Relaxed crystal structures

Sr2FeO3F (P4/nmm), relaxed in PBE:
{"group": "P4/nmm", "origin": 2, "cell": {"a": 3.852, "c": 13.414}, "sites": [["Sr", "2c", 0.25, 0.25, 0.1039], ["Sr", "2c", 0.25, 0.25, 0.3765], ["Fe", "2c", 0.25, 0.25, 0.7747], ["O", "2c", 0.25, 0.25, 0.9187], ["O", "4f", 0.75, 0.25, 0.2532], ["F", "2c", 0.25, 0.25, 0.5629]]}

Ba2ScO3F (P4/nmm), relaxed in PBE:
{"group": "P4/nmm", "origin": 2, "cell": {"a": 4.163, "c": 13.821}, "sites": [["Ba", "2c", 0.25, 0.25, 0.1034], ["Ba", "2c", 0.25, 0.25, 0.3778], ["Sc", "2c", 0.25, 0.25, 0.7667], ["O", "2c", 0.25, 0.25, 0.9115], ["O", "4f", 0.75, 0.25, 0.2555], ["F", "2c", 0.25, 0.25, 0.5764]]}

Ba2HfO4 (I4/mmm), relaxed in PBE:
{"group": "I4/mmm", "cell": {"a": 4.198, "c": 13.523}, "sites": [["Ba", "4e", 0, 0, 0.3524], ["Hf", "2a", 0, 0, 0], ["O", "4c", 0, 0.5, 0], ["O", "4e", 0, 0, 0.1567]]}

Ba2TaO3N (P4/nmm), relaxed in PBE:
{"group": "P4/nmm", "origin": 2, "cell": {"a": 4.095, "c": 13.876}, "sites": [["Ba", "2c", 0.25, 0.25, 0.1013], ["Ba", "2c", 0.25, 0.25, 0.402], ["Ta", "2c", 0.25, 0.25, 0.7546], ["N", "2c", 0.25, 0.25, 0.8923], ["O", "4f", 0.75, 0.25, 0.257], ["O", "2c", 0.25, 0.25, 0.5947]]}

La2HfO2N2 (I4/mmm), relaxed in PBE:
{"group": "I4/mmm", "cell": {"a": 4.252, "c": 12.231}, "sites": [["La", "4e", 0, 0, 0.3651], ["Hf", "2a", 0, 0, 0], ["O", "4e", 0, 0, 0.1782], ["N", "4c", 0, 0.5, 0]]}

La2HfN2S2 (I4/mmm), relaxed in PBE:
{"group": "I4/mmm", "cell": {"a": 4.259, "c": 14.723}, "sites": [["La", "4e", 0, 0, 0.381], ["Hf", "2a", 0, 0, 0], ["N", "4c", 0, 0.5, 0], ["S", "4e", 0, 0, 0.1771]]}

La2TaN3S (P4/nmm), relaxed in PBE:
{"group": "P4/nmm", "origin": 2, "cell": {"a": 4.101, "c": 13.96}, "sites": [["La", "2c", 0.25, 0.25, 0.0996], ["La", "2c", 0.25, 0.25, 0.3628], ["Ta", "2c", 0.25, 0.25, 0.7834], ["N", "2c", 0.25, 0.25, 0.9241], ["N", "4f", 0.75, 0.25, 0.2341], ["S", "2c", 0.25, 0.25, 0.5794]]}

La2HfN3Cl (P4/nmm), relaxed in PBE:
{"group": "P4/nmm", "origin": 2, "cell": {"a": 4.165, "c": 14.429}, "sites": [["La", "2c", 0.25, 0.25, 0.0911], ["La", "2c", 0.25, 0.25, 0.3402], ["Hf", "2c", 0.25, 0.25, 0.7863], ["N", "2c", 0.25, 0.25, 0.9297], ["N", "4f", 0.75, 0.25, 0.2449], ["Cl", "2c", 0.25, 0.25, 0.5665]]}

La2HfN3F (P4/nmm), relaxed in PBE:
{"group": "P4/nmm", "origin": 2, "cell": {"a": 4.15, "c": 13.301}, "sites": [["La", "2c", 0.25, 0.25, 0.0987], ["La", "2c", 0.25, 0.25, 0.3685], ["Hf", "2c", 0.25, 0.25, 0.7673], ["N", "2c", 0.25, 0.25, 0.9232], ["N", "4f", 0.75, 0.25, 0.2669], ["F", "2c", 0.25, 0.25, 0.5532]]}

Ba2ZrO4 (I4/mmm), relaxed in PBE:
{"group": "I4/mmm", "cell": {"a": 4.222, "c": 13.51}, "sites": [["Ba", "4e", 0, 0, 0.3527], ["Zr", "2a", 0, 0, 0], ["O", "4c", 0, 0.5, 0], ["O", "4e", 0, 0, 0.1576]]}
